Relaxed structures from a DFT study of an adlayer of atomic C on Al/Ir-terminated IrAl(110)

They can include metastable forms and reference structures, such as a clean host or a free molecule. Learned potentials proposed many of the starting structures, and made any amorphous part.

A slab (Al32C6Ir32), relaxed in rev-vdW-DF2 with the first 32 atoms held:
70
Lattice="10.4141 0 0 -3.4714 9.8185 0 0 0 22.5" pbc="T T F"
Ir 0.868 1.227 6
Al 3.471 1.227 6
Ir 6.075 1.227 6
Al 8.678 1.227 6
Al 0 3.682 6
Ir 2.603 3.682 6
Al 5.207 3.682 6
Ir 7.81 3.682 6
Ir -0.868 6.136 6
Al 1.736 6.136 6
Ir 4.339 6.136 6
Al 6.943 6.136 6
Al -1.736 8.591 6
Ir 0.868 8.591 6
Al 3.471 8.591 6
Ir 6.075 8.591 6
Al 0 0 8.126
Ir 2.603 0 8.126
Al 5.207 0 8.126
Ir 7.81 0 8.126
Ir -0.868 2.455 8.126
Al 1.736 2.455 8.126
Ir 4.339 2.455 8.126
Al 6.943 2.455 8.126
Al -1.736 4.909 8.126
Ir 0.868 4.909 8.126
Al 3.471 4.909 8.126
Ir 6.075 4.909 8.126
Ir -2.603 7.364 8.126
Al 0 7.364 8.126
Ir 2.603 7.364 8.126
Al 5.207 7.364 8.126
Al 3.472 1.228 10.219
Al 8.679 1.227 10.218
Al 0.058 3.7 10.236
Al 5.265 3.7 10.235
Ir -0.868 6.136 10.218
Al 1.736 6.136 10.158
Ir 4.339 6.136 10.217
Al 6.943 6.135 10.157
Al -1.793 8.572 10.234
Al 3.415 8.572 10.235
Ir 2.667 3.643 10.297
Ir 7.875 3.642 10.298
Ir 0.805 8.63 10.297
Ir 6.012 8.63 10.297
Ir 0.869 1.227 10.366
Ir 6.076 1.227 10.366
Ir 0.919 5.001 12.338
Ir 6.126 5 12.337
Ir 2.552 7.275 12.337
Ir 7.758 7.274 12.337
Al 5.003 0.089 12.453
Al 10.211 0.088 12.454
Al 1.941 2.366 12.454
Al 7.148 2.363 12.453
Ir -0.68 2.783 12.545
Ir 4.525 2.784 12.542
Al -1.724 5.008 12.491
Al 3.483 5.009 12.491
Al -0.012 7.266 12.489
Al 5.194 7.265 12.49
Ir -1.055 9.49 12.541
Ir 4.153 9.491 12.544
C 3.472 1.227 13.061
C 8.681 1.226 13.065
C 0.773 3.534 13.562
C 5.981 3.532 13.559
C -2.505 8.738 13.562
C 2.7 8.74 13.562

A slab (Al32C6Ir32), relaxed in rev-vdW-DF2 with the first 32 atoms held:
70
Lattice="10.4141 0 0 -3.4714 9.8185 0 0 0 22.5" pbc="T T F"
Ir 0.868 1.227 6
Al 3.471 1.227 6
Ir 6.075 1.227 6
Al 8.678 1.227 6
Al 0 3.682 6
Ir 2.603 3.682 6
Al 5.207 3.682 6
Ir 7.81 3.682 6
Ir -0.868 6.136 6
Al 1.736 6.136 6
Ir 4.339 6.136 6
Al 6.943 6.136 6
Al -1.736 8.591 6
Ir 0.868 8.591 6
Al 3.471 8.591 6
Ir 6.075 8.591 6
Al 0 0 8.126
Ir 2.603 0 8.126
Al 5.207 0 8.126
Ir 7.81 0 8.126
Ir -0.868 2.455 8.126
Al 1.736 2.455 8.126
Ir 4.339 2.455 8.126
Al 6.943 2.455 8.126
Al -1.736 4.909 8.126
Ir 0.868 4.909 8.126
Al 3.471 4.909 8.126
Ir 6.075 4.909 8.126
Ir -2.603 7.364 8.126
Al 0 7.364 8.126
Ir 2.603 7.364 8.126
Al 5.207 7.364 8.126
Ir 0.949 1.195 10.219
Al 0.009 3.67 10.206
Ir 2.613 3.678 10.188
Al 5.216 3.669 10.188
Al 6.906 6.111 10.249
Ir 4.271 6.156 10.23
Al -1.729 8.591 10.218
Al 3.505 8.58 10.216
Al 3.513 1.243 10.257
Ir 6.123 1.186 10.278
Al 8.709 1.218 10.307
Ir 7.824 3.667 10.277
Al 1.701 6.119 10.262
Ir -0.919 6.157 10.309
Ir 0.88 8.598 10.336
Ir 6.094 8.588 10.31
Ir -0.624 2.385 12.339
Ir 4.324 2.552 12.321
Ir 0.966 4.773 12.334
Ir 5.911 4.935 12.312
Al 0.237 0.017 12.403
Al 5.101 7.307 12.396
Al -0.228 7.51 12.406
Al 2.135 9.623 12.406
Al 6.775 2.606 12.468
Al -1.476 4.693 12.507
Ir 2.873 0.274 12.649
Al 1.818 2.497 12.582
Al 3.477 4.808 12.633
Ir 2.473 7.03 12.647
Ir 7.535 7.12 12.619
Ir 8.267 0.162 12.768
C 3.651 8.491 13.134
C -1.777 8.624 13.081
C 4.492 0.984 13.443
C 8.275 1.932 13.483
C 7.405 5.39 13.453
C 0.866 6.338 13.473

A slab (Al32C6Ir32), relaxed in rev-vdW-DF2 with the first 32 atoms held:
70
Lattice="10.4141 0 0 -3.4714 9.8185 0 0 0 22.5" pbc="T T F"
Ir 0.868 1.227 6
Al 3.471 1.227 6
Ir 6.075 1.227 6
Al 8.678 1.227 6
Al 0 3.682 6
Ir 2.603 3.682 6
Al 5.207 3.682 6
Ir 7.81 3.682 6
Ir -0.868 6.136 6
Al 1.736 6.136 6
Ir 4.339 6.136 6
Al 6.943 6.136 6
Al -1.736 8.591 6
Ir 0.868 8.591 6
Al 3.471 8.591 6
Ir 6.075 8.591 6
Al 0 0 8.126
Ir 2.603 0 8.126
Al 5.207 0 8.126
Ir 7.81 0 8.126
Ir -0.868 2.455 8.126
Al 1.736 2.455 8.126
Ir 4.339 2.455 8.126
Al 6.943 2.455 8.126
Al -1.736 4.909 8.126
Ir 0.868 4.909 8.126
Al 3.471 4.909 8.126
Ir 6.075 4.909 8.126
Ir -2.603 7.364 8.126
Al 0 7.364 8.126
Ir 2.603 7.364 8.126
Al 5.207 7.364 8.126
Ir 0.95 1.187 10.22
Ir 6.156 1.188 10.22
Al 0.024 3.643 10.182
Ir 2.64 3.615 10.224
Al 5.231 3.643 10.183
Ir 7.847 3.615 10.224
Al -1.66 8.565 10.231
Al 3.547 8.565 10.232
Al 3.537 1.182 10.316
Al 8.743 1.182 10.317
Ir -0.852 6.128 10.288
Al 1.752 6.092 10.252
Ir 4.355 6.128 10.288
Al 6.959 6.093 10.253
Ir 0.927 8.57 10.342
Ir 6.135 8.57 10.342
Ir -0.473 2.34 12.409
Ir 4.734 2.34 12.409
Al -1.488 4.65 12.392
Ir 1.065 4.673 12.355
Al 3.719 4.65 12.392
Ir 6.272 4.673 12.355
Al -3.006 9.718 12.388
Al 2.2 9.718 12.388
Al 1.956 2.406 12.54
Al 7.162 2.406 12.541
Al 0.022 7.302 12.473
Al 5.228 7.302 12.474
Ir 2.694 6.871 12.583
Ir 7.901 6.871 12.585
Ir 3.27 0.049 12.762
Ir 8.479 0.049 12.762
C -1.542 8.504 13.038
C 3.665 8.505 13.036
C 1.235 6.144 13.559
C 6.442 6.144 13.56
C 3.446 1.69 13.686
C 8.652 1.691 13.684

A slab (Al32C8Ir32), relaxed in rev-vdW-DF2 with the first 32 atoms held:
72
Lattice="10.4141 0 0 -3.4714 9.8185 0 0 0 22.5" pbc="T T F"
Ir 0.868 1.227 6
Al 3.471 1.227 6
Ir 6.075 1.227 6
Al 8.678 1.227 6
Al 0 3.682 6
Ir 2.603 3.682 6
Al 5.207 3.682 6
Ir 7.81 3.682 6
Ir -0.868 6.136 6
Al 1.736 6.136 6
Ir 4.339 6.136 6
Al 6.943 6.136 6
Al -1.736 8.591 6
Ir 0.868 8.591 6
Al 3.471 8.591 6
Ir 6.075 8.591 6
Al 0 0 8.126
Ir 2.603 0 8.126
Al 5.207 0 8.126
Ir 7.81 0 8.126
Ir -0.868 2.455 8.126
Al 1.736 2.455 8.126
Ir 4.339 2.455 8.126
Al 6.943 2.455 8.126
Al -1.736 4.909 8.126
Ir 0.868 4.909 8.126
Al 3.471 4.909 8.126
Ir 6.075 4.909 8.126
Ir -2.603 7.364 8.126
Al 0 7.364 8.126
Ir 2.603 7.364 8.126
Al 5.207 7.364 8.126
Al 1.732 6.138 10.146
Al 3.532 1.249 10.208
Al 8.754 1.176 10.168
Al -0.004 3.656 10.245
Ir 2.609 3.657 10.232
Al 5.216 3.675 10.209
Ir 4.364 6.139 10.232
Al 6.942 6.073 10.208
Al 3.494 8.602 10.245
Ir 0.891 1.229 10.344
Ir 6.164 1.21 10.294
Ir 7.856 3.604 10.291
Ir -0.879 6.154 10.307
Al -1.749 8.6 10.271
Ir 0.847 8.596 10.306
Ir 6.08 8.57 10.345
Al 3.564 4.842 12.327
Al 5.419 0.003 12.418
Ir 4.553 2.482 12.441
Ir 6.119 4.702 12.44
Al 8.744 4.707 12.416
Ir 1.037 4.983 12.357
Ir 2.589 7.178 12.357
Ir 2.905 0.285 12.475
Ir 7.643 6.986 12.475
Al 10.221 0.135 12.557
Al 7.666 1.936 12.56
Al 1.23 2.497 12.558
Al -0.31 7.584 12.581
Al 4.996 7.826 12.558
C -1.986 8.769 12.79
C 6.211 2.976 13.287
C 2.934 1.966 13.369
C -0.125 3.834 13.429
C 6.068 6.399 13.369
C 1.089 6.59 13.433
C 3.283 8.652 13.436
Ir -0.764 2.189 14.063
Ir 4.619 9.805 14.069
C 9.526 0.626 15.109

A slab (Al32C8Ir32), relaxed in rev-vdW-DF2 with the first 32 atoms held:
72
Lattice="10.4141 0 0 -3.4714 9.8185 0 0 0 22.5" pbc="T T F"
Ir 0.868 1.227 6
Al 3.471 1.227 6
Ir 6.075 1.227 6
Al 8.678 1.227 6
Al 0 3.682 6
Ir 2.603 3.682 6
Al 5.207 3.682 6
Ir 7.81 3.682 6
Ir -0.868 6.136 6
Al 1.736 6.136 6
Ir 4.339 6.136 6
Al 6.943 6.136 6
Al -1.736 8.591 6
Ir 0.868 8.591 6
Al 3.471 8.591 6
Ir 6.075 8.591 6
Al 0 0 8.126
Ir 2.603 0 8.126
Al 5.207 0 8.126
Ir 7.81 0 8.126
Ir -0.868 2.455 8.126
Al 1.736 2.455 8.126
Ir 4.339 2.455 8.126
Al 6.943 2.455 8.126
Al -1.736 4.909 8.126
Ir 0.868 4.909 8.126
Al 3.471 4.909 8.126
Ir 6.075 4.909 8.126
Ir -2.603 7.364 8.126
Al 0 7.364 8.126
Ir 2.603 7.364 8.126
Al 5.207 7.364 8.126
Al 3.447 1.182 10.214
Ir 0.816 1.251 10.245
Ir 7.914 3.603 10.181
Ir 2.665 3.677 10.178
Al 0.157 3.789 10.198
Ir 4.365 6.117 10.196
Ir 6.079 8.567 10.22
Ir 6.045 1.182 10.269
Al 5.34 3.693 10.318
Ir -0.876 6.101 10.289
Al 1.75 6.106 10.329
Al 6.942 6.093 10.299
Al 3.474 8.541 10.271
Al -1.766 8.584 10.281
Ir 0.836 8.556 10.304
Al 8.587 1.12 10.402
C -0.78 2.566 11.422
Ir 4.132 2.489 12.268
C 2.522 3.749 12.265
Al -1.194 4.499 12.449
Ir 2.7 7.109 12.428
Al 5.254 7.345 12.406
Al -0.161 7.386 12.42
Al 1.938 9.478 12.403
Ir 2.625 0.166 12.494
Ir 4.447 9.63 12.518
Al 6.937 9.637 12.461
Ir 6.568 4.01 12.612
Al 4.152 5.042 12.556
Al 1.275 2.223 12.715
Ir 7.782 6.543 12.689
C -1.925 8.346 12.901
C 6.102 5.718 13.308
Ir 9.255 2.077 13.425
C 4.319 0.906 13.455
Ir 1.35 4.79 13.471
C 1.209 6.697 13.61
Al 5.971 1.949 13.941
C 7.706 1.04 14.006
C 0.036 3.505 13.992

A slab (Al32C8Ir32), relaxed in rev-vdW-DF2 with the first 32 atoms held:
72
Lattice="10.4141 0 0 -3.4714 9.8185 0 0 0 22.5" pbc="T T F"
Ir 0.868 1.227 6
Al 3.471 1.227 6
Ir 6.075 1.227 6
Al 8.678 1.227 6
Al 0 3.682 6
Ir 2.603 3.682 6
Al 5.207 3.682 6
Ir 7.81 3.682 6
Ir -0.868 6.136 6
Al 1.736 6.136 6
Ir 4.339 6.136 6
Al 6.943 6.136 6
Al -1.736 8.591 6
Ir 0.868 8.591 6
Al 3.471 8.591 6
Ir 6.075 8.591 6
Al 0 0 8.126
Ir 2.603 0 8.126
Al 5.207 0 8.126
Ir 7.81 0 8.126
Ir -0.868 2.455 8.126
Al 1.736 2.455 8.126
Ir 4.339 2.455 8.126
Al 6.943 2.455 8.126
Al -1.736 4.909 8.126
Ir 0.868 4.909 8.126
Al 3.471 4.909 8.126
Ir 6.075 4.909 8.126
Ir -2.603 7.364 8.126
Al 0 7.364 8.126
Ir 2.603 7.364 8.126
Al 5.207 7.364 8.126
Al 3.462 1.221 10.208
Ir 0.816 1.258 10.235
Ir 7.897 3.605 10.191
Ir 2.647 3.699 10.193
Al 5.264 3.664 10.181
Al 0.127 3.816 10.207
Al 3.448 8.536 10.244
Ir 6.085 1.166 10.307
Al 8.641 1.154 10.321
Ir -0.884 6.132 10.284
Al 1.737 6.119 10.342
Ir 4.368 6.131 10.266
Al 6.945 6.089 10.263
Al -1.774 8.604 10.27
Ir 0.827 8.598 10.331
Ir 6.062 8.579 10.286
C -0.792 2.617 11.473
Ir 4.217 2.523 12.266
C 2.484 3.76 12.311
Ir 6.245 4.622 12.301
Ir 2.501 0.351 12.436
Ir 2.631 7.221 12.435
Al -0.173 7.468 12.406
Al 6.885 9.739 12.447
Al 6.833 2.304 12.53
Al -1.368 4.613 12.46
Al 5.113 7.454 12.479
Al 1.892 9.59 12.504
Al 1.149 2.396 12.624
Ir 7.814 6.792 12.605
Ir 4.355 9.749 12.585
Al 3.884 5.09 12.756
C -1.892 8.54 12.919
C 4.122 0.966 13.374
Ir 9.232 2.152 13.509
Ir 1.294 4.938 13.521
C 6.19 6.163 13.469
C 1.144 6.816 13.657
C -0.047 3.693 13.999
C 8.136 0.77 14.244

A slab (Al32C8Ir32), relaxed in rev-vdW-DF2 with the first 32 atoms held:
72
Lattice="10.4141 0 0 -3.4714 9.8185 0 0 0 22.5" pbc="T T F"
Ir 0.868 1.227 6
Al 3.471 1.227 6
Ir 6.075 1.227 6
Al 8.678 1.227 6
Al 0 3.682 6
Ir 2.603 3.682 6
Al 5.207 3.682 6
Ir 7.81 3.682 6
Ir -0.868 6.136 6
Al 1.736 6.136 6
Ir 4.339 6.136 6
Al 6.943 6.136 6
Al -1.736 8.591 6
Ir 0.868 8.591 6
Al 3.471 8.591 6
Ir 6.075 8.591 6
Al 0 0 8.126
Ir 2.603 0 8.126
Al 5.207 0 8.126
Ir 7.81 0 8.126
Ir -0.868 2.455 8.126
Al 1.736 2.455 8.126
Ir 4.339 2.455 8.126
Al 6.943 2.455 8.126
Al -1.736 4.909 8.126
Ir 0.868 4.909 8.126
Al 3.471 4.909 8.126
Ir 6.075 4.909 8.126
Ir -2.603 7.364 8.126
Al 0 7.364 8.126
Ir 2.603 7.364 8.126
Al 5.207 7.364 8.126
Ir 6.094 1.181 10.226
Al 0.093 3.639 10.18
Al 5.322 3.608 10.204
Al 1.847 6.078 10.242
Ir 0.904 8.557 10.228
Ir 0.875 1.184 10.297
Al 3.489 1.199 10.254
Al 8.692 1.152 10.308
Ir 2.681 3.666 10.332
Ir 7.922 3.653 10.3
Ir -0.778 6.124 10.253
Ir 4.403 6.071 10.292
Al 7.029 6.062 10.277
Al -1.667 8.525 10.282
Al 3.532 8.521 10.259
Ir 6.119 8.565 10.261
Al -1.162 4.739 12.348
Al 0.672 7.105 12.347
Al 5.577 7.196 12.326
Al 2.003 9.587 12.321
Al 7.158 2.185 12.357
Al 1.747 2.367 12.371
Al 4.172 4.619 12.441
Al -3.031 9.417 12.388
Ir 4.505 1.948 12.613
Ir -0.525 9.495 12.63
Ir 9.595 1.965 12.703
Ir 1.592 4.896 12.747
Ir 6.892 4.902 12.812
Ir -1.939 7.147 12.759
Ir 4.65 9.477 12.774
Ir 3.19 7.137 12.879
C 5.69 3.43 13.023
C 0.248 3.548 13.08
C 2.927 1.407 13.542
C 9.655 0.395 13.737
C 6.861 6.578 13.692
C -0.487 7.916 13.751
C 3.134 8.828 13.768
C 3.03 5.453 13.853

A slab (Al32C10Ir32), relaxed in rev-vdW-DF2 with the first 32 atoms held:
74
Lattice="10.4141 0 0 -3.4714 9.8185 0 0 0 22.5" pbc="T T F"
Ir 0.868 1.227 6
Al 3.471 1.227 6
Ir 6.075 1.227 6
Al 8.678 1.227 6
Al 0 3.682 6
Ir 2.603 3.682 6
Al 5.207 3.682 6
Ir 7.81 3.682 6
Ir -0.868 6.136 6
Al 1.736 6.136 6
Ir 4.339 6.136 6
Al 6.943 6.136 6
Al -1.736 8.591 6
Ir 0.868 8.591 6
Al 3.471 8.591 6
Ir 6.075 8.591 6
Al 0 0 8.126
Ir 2.603 0 8.126
Al 5.207 0 8.126
Ir 7.81 0 8.126
Ir -0.868 2.455 8.126
Al 1.736 2.455 8.126
Ir 4.339 2.455 8.126
Al 6.943 2.455 8.126
Al -1.736 4.909 8.126
Ir 0.868 4.909 8.126
Al 3.471 4.909 8.126
Ir 6.075 4.909 8.126
Ir -2.603 7.364 8.126
Al 0 7.364 8.126
Ir 2.603 7.364 8.126
Al 5.207 7.364 8.126
Ir 0.99 1.12 10.228
Al 3.538 1.271 10.213
Ir 2.537 3.727 10.201
Al 5.137 3.698 10.204
Ir 7.666 3.721 10.216
Ir 4.38 6.183 10.242
Ir 6.085 8.591 10.209
Ir 6.106 1.226 10.284
Al 8.742 1.187 10.273
Al -0.103 3.411 10.297
Ir -0.801 6.065 10.263
Al 1.797 6.23 10.324
Al 6.99 6.164 10.305
Al -1.726 8.479 10.288
Al 3.519 8.632 10.304
Ir 0.872 8.609 10.363
C 0.83 4.767 11.421
C 8.989 2.681 11.677
Ir 2.612 0.273 12.389
C 0.796 1.369 12.396
Ir 4.232 2.576 12.366
Al 5.175 7.393 12.412
Al 7.428 1.849 12.534
Al -1.204 4.524 12.494
Ir 6.097 4.587 12.476
Al 3.589 5.007 12.457
Ir 2.741 7.32 12.511
Al -0.059 7.587 12.545
Al 6.781 9.472 12.468
Al 2.26 9.703 12.519
Al 1.819 2.99 12.632
Ir 7.952 6.592 12.704
C -1.893 8.438 12.828
C 4.18 0.761 13.275
C 5.966 2.881 13.278
Ir 1.088 5.233 13.456
C 6.314 6.201 13.535
Ir -0.638 2.135 13.731
Ir 4.57 9.552 13.654
C 1.384 7.131 13.848
C 0.168 3.76 14.233
C 8.751 1.018 14.815

A slab (Al32C10Ir32), relaxed in rev-vdW-DF2 with the first 32 atoms held:
74
Lattice="10.4141 0 0 -3.4714 9.8185 0 0 0 22.5" pbc="T T F"
Ir 0.868 1.227 6
Al 3.471 1.227 6
Ir 6.075 1.227 6
Al 8.678 1.227 6
Al 0 3.682 6
Ir 2.603 3.682 6
Al 5.207 3.682 6
Ir 7.81 3.682 6
Ir -0.868 6.136 6
Al 1.736 6.136 6
Ir 4.339 6.136 6
Al 6.943 6.136 6
Al -1.736 8.591 6
Ir 0.868 8.591 6
Al 3.471 8.591 6
Ir 6.075 8.591 6
Al 0 0 8.126
Ir 2.603 0 8.126
Al 5.207 0 8.126
Ir 7.81 0 8.126
Ir -0.868 2.455 8.126
Al 1.736 2.455 8.126
Ir 4.339 2.455 8.126
Al 6.943 2.455 8.126
Al -1.736 4.909 8.126
Ir 0.868 4.909 8.126
Al 3.471 4.909 8.126
Ir 6.075 4.909 8.126
Ir -2.603 7.364 8.126
Al 0 7.364 8.126
Ir 2.603 7.364 8.126
Al 5.207 7.364 8.126
Ir 1.023 1.128 10.221
Al 3.584 1.257 10.213
Ir 2.559 3.703 10.233
Al 5.167 3.689 10.234
Ir 7.68 3.747 10.24
Al 1.77 6.182 10.225
Ir 4.38 6.153 10.176
Ir 6.133 1.249 10.252
Al 8.761 1.198 10.301
Al -0.047 3.452 10.287
Ir -0.818 6.073 10.27
Al 6.977 6.159 10.302
Al -1.733 8.486 10.271
Ir 0.861 8.591 10.29
Al 3.458 8.64 10.28
Ir 6.069 8.592 10.273
C 0.857 4.817 11.505
C 9.05 2.739 11.649
Ir 2.707 0.218 12.349
C 0.902 1.409 12.319
Ir 2.713 7.219 12.29
Ir 4.305 2.488 12.433
Al 3.627 4.952 12.378
Al 5.202 7.181 12.366
Al 7.397 1.983 12.507
Al -1.12 4.569 12.508
Al -0.042 7.533 12.473
Al 6.87 9.492 12.538
Ir 6.134 4.527 12.569
Ir 7.966 6.583 12.719
Ir 4.304 9.411 12.724
Al 1.925 3.006 12.77
C -1.863 8.428 12.839
C 4.219 0.689 13.357
C 5.966 2.857 13.447
Ir 1.12 5.31 13.536
Ir -0.513 2.224 13.577
C 6.355 6.154 13.597
C 8.8 0.733 13.838
Al 2.115 9.164 13.842
C 1.45 7.258 13.859
C 0.217 3.844 14.339

A slab (Al32C10Ir32), relaxed in rev-vdW-DF2 with the first 32 atoms held:
74
Lattice="10.4141 0 0 -3.4714 9.8185 0 0 0 22.5" pbc="T T F"
Ir 0.868 1.227 6
Al 3.471 1.227 6
Ir 6.075 1.227 6
Al 8.678 1.227 6
Al 0 3.682 6
Ir 2.603 3.682 6
Al 5.207 3.682 6
Ir 7.81 3.682 6
Ir -0.868 6.136 6
Al 1.736 6.136 6
Ir 4.339 6.136 6
Al 6.943 6.136 6
Al -1.736 8.591 6
Ir 0.868 8.591 6
Al 3.471 8.591 6
Ir 6.075 8.591 6
Al 0 0 8.126
Ir 2.603 0 8.126
Al 5.207 0 8.126
Ir 7.81 0 8.126
Ir -0.868 2.455 8.126
Al 1.736 2.455 8.126
Ir 4.339 2.455 8.126
Al 6.943 2.455 8.126
Al -1.736 4.909 8.126
Ir 0.868 4.909 8.126
Al 3.471 4.909 8.126
Ir 6.075 4.909 8.126
Ir -2.603 7.364 8.126
Al 0 7.364 8.126
Ir 2.603 7.364 8.126
Al 5.207 7.364 8.126
Ir 0.882 1.212 10.241
Al 8.693 1.208 10.21
Al 3.529 1.301 10.224
Al 5.227 3.677 10.217
Ir 2.568 3.752 10.219
Ir 4.333 6.146 10.24
Al 3.437 8.625 10.188
Ir 6.053 8.604 10.248
Ir 6.149 1.212 10.35
Al -0.038 3.578 10.271
Ir 7.865 3.653 10.266
Ir -0.819 6.075 10.269
Al 6.962 6.108 10.255
Al 1.806 6.283 10.289
Al -1.761 8.534 10.268
Ir 0.854 8.637 10.368
C 0.934 4.902 11.482
Al 4.936 7.501 12.19
Ir 4.239 2.624 12.338
Ir 2.519 0.372 12.419
C 0.675 1.493 12.371
Ir 6.087 4.717 12.416
Al -0.125 7.401 12.389
Al 6.726 9.531 12.518
Al 8.723 4.378 12.626
Al 3.546 5.166 12.605
Ir 7.85 6.781 12.553
Al 7.353 1.499 12.718
Al 1.785 3.062 12.681
C -1.814 8.525 12.834
Al 2.049 9.084 12.758
C 4.265 0.777 13.104
C 6.083 2.937 13.082
Ir 1.058 5.306 13.501
C 6.205 6.449 13.655
C 1.301 7.273 13.72
Ir 9.649 2.133 13.778
C -0.024 3.862 14.026
Ir 3.189 7.294 14.019
Ir 4.803 9.384 14.077
C 5.221 7.16 14.219
C 8.495 1.2 14.932

A slab (Al32C10Ir32), relaxed in rev-vdW-DF2 with the first 32 atoms held:
74
Lattice="10.4141 0 0 -3.4714 9.8185 0 0 0 22.5" pbc="T T F"
Ir 0.868 1.227 6
Al 3.471 1.227 6
Ir 6.075 1.227 6
Al 8.678 1.227 6
Al 0 3.682 6
Ir 2.603 3.682 6
Al 5.207 3.682 6
Ir 7.81 3.682 6
Ir -0.868 6.136 6
Al 1.736 6.136 6
Ir 4.339 6.136 6
Al 6.943 6.136 6
Al -1.736 8.591 6
Ir 0.868 8.591 6
Al 3.471 8.591 6
Ir 6.075 8.591 6
Al 0 0 8.126
Ir 2.603 0 8.126
Al 5.207 0 8.126
Ir 7.81 0 8.126
Ir -0.868 2.455 8.126
Al 1.736 2.455 8.126
Ir 4.339 2.455 8.126
Al 6.943 2.455 8.126
Al -1.736 4.909 8.126
Ir 0.868 4.909 8.126
Al 3.471 4.909 8.126
Ir 6.075 4.909 8.126
Ir -2.603 7.364 8.126
Al 0 7.364 8.126
Ir 2.603 7.364 8.126
Al 5.207 7.364 8.126
Ir 0.967 1.137 10.23
Ir 2.555 3.737 10.246
Al 5.182 3.75 10.219
Ir 7.721 3.731 10.197
Ir -0.765 6.056 10.245
Al 6.956 6.145 10.171
Ir 4.309 6.193 10.239
Al -1.742 8.485 10.179
Al 3.464 8.633 10.244
Ir 6.025 8.641 10.227
Ir 6.077 1.248 10.328
Al 8.722 1.196 10.312
Al 3.507 1.278 10.305
Al -0.072 3.432 10.339
Al 1.801 6.253 10.335
Ir 0.88 8.577 10.306
C 0.852 4.833 11.482
C 8.956 2.654 11.695
Ir 7.673 7.332 12.217
Ir 6.085 5.11 12.349
Ir -0.983 9.715 12.253
C 0.92 1.341 12.387
Al 5.073 7.551 12.397
Ir 4.457 2.897 12.481
Al 1.923 9.572 12.459
Al 7.322 1.862 12.565
Al -1.043 4.404 12.612
Al 3.549 5.344 12.609
Al -0.291 7.398 12.592
Al 6.731 9.56 12.675
C 3.729 1.187 12.759
Al 1.954 2.965 12.752
C 7.908 5.606 13.027
C 6.176 3.359 13.189
Ir 1.178 5.333 13.542
Ir -0.535 2.136 13.796
Ir 2.862 7.6 13.758
Ir 4.541 9.73 14.046
C 0.998 7.153 14.079
C 0.419 3.73 14.173
C 8.492 1.538 14.849
C 3.951 8.221 15.086

A slab (Al32C12Ir32), relaxed in rev-vdW-DF2 with the first 32 atoms held:
76
Lattice="10.4141 0 0 -3.4714 9.8185 0 0 0 22.5" pbc="T T F"
Ir 0.868 1.227 6
Al 3.471 1.227 6
Ir 6.075 1.227 6
Al 8.678 1.227 6
Al 0 3.682 6
Ir 2.603 3.682 6
Al 5.207 3.682 6
Ir 7.81 3.682 6
Ir -0.868 6.136 6
Al 1.736 6.136 6
Ir 4.339 6.136 6
Al 6.943 6.136 6
Al -1.736 8.591 6
Ir 0.868 8.591 6
Al 3.471 8.591 6
Ir 6.075 8.591 6
Al 0 0 8.126
Ir 2.603 0 8.126
Al 5.207 0 8.126
Ir 7.81 0 8.126
Ir -0.868 2.455 8.126
Al 1.736 2.455 8.126
Ir 4.339 2.455 8.126
Al 6.943 2.455 8.126
Al -1.736 4.909 8.126
Ir 0.868 4.909 8.126
Al 3.471 4.909 8.126
Ir 6.075 4.909 8.126
Ir -2.603 7.364 8.126
Al 0 7.364 8.126
Ir 2.603 7.364 8.126
Al 5.207 7.364 8.126
Ir 0.888 1.188 10.206
Al 3.526 1.185 10.165
Ir 2.599 3.612 10.244
Al 5.141 3.635 10.19
Ir 7.636 3.797 10.22
Al 6.875 6.199 10.243
Al -1.72 8.643 10.22
Al 3.487 8.576 10.205
Ir 6.153 1.175 10.332
Al 8.72 1.354 10.254
Al 1.682 6.046 10.265
Ir 4.302 6.16 10.321
Ir 0.874 8.556 10.323
Ir 6.091 8.701 10.291
Al 0.01 3.687 10.417
Ir -0.99 6.279 10.382
C 8.995 2.904 11.639
C 0.396 5.311 11.706
C 0.317 0.878 12.205
C 6.418 9.512 12.232
Ir 2.441 0.237 12.332
Ir 4.218 2.337 12.287
Ir 5.833 4.569 12.459
Al 3.404 4.811 12.494
Al 8.602 4.837 12.468
Al 5.153 7.184 12.457
Ir 7.647 7.795 12.481
Al 7.579 1.899 12.622
Al 1.687 2.653 12.583
Ir 2.376 7.118 12.558
Al -0.25 7.747 12.577
Al 2.486 9.65 12.581
C 6.924 6.075 12.89
C 4.218 0.495 13.089
C 5.939 2.795 13.173
C 3.755 8.249 13.415
Ir -0.578 2.251 13.662
Ir 0.65 5.083 13.733
Ir 5.045 9.662 13.745
C 0.904 6.956 13.93
C 2.227 4.143 13.98
C -0.938 4.138 14.191
Al -2.387 9.368 14.381
C 9.948 0.708 14.83
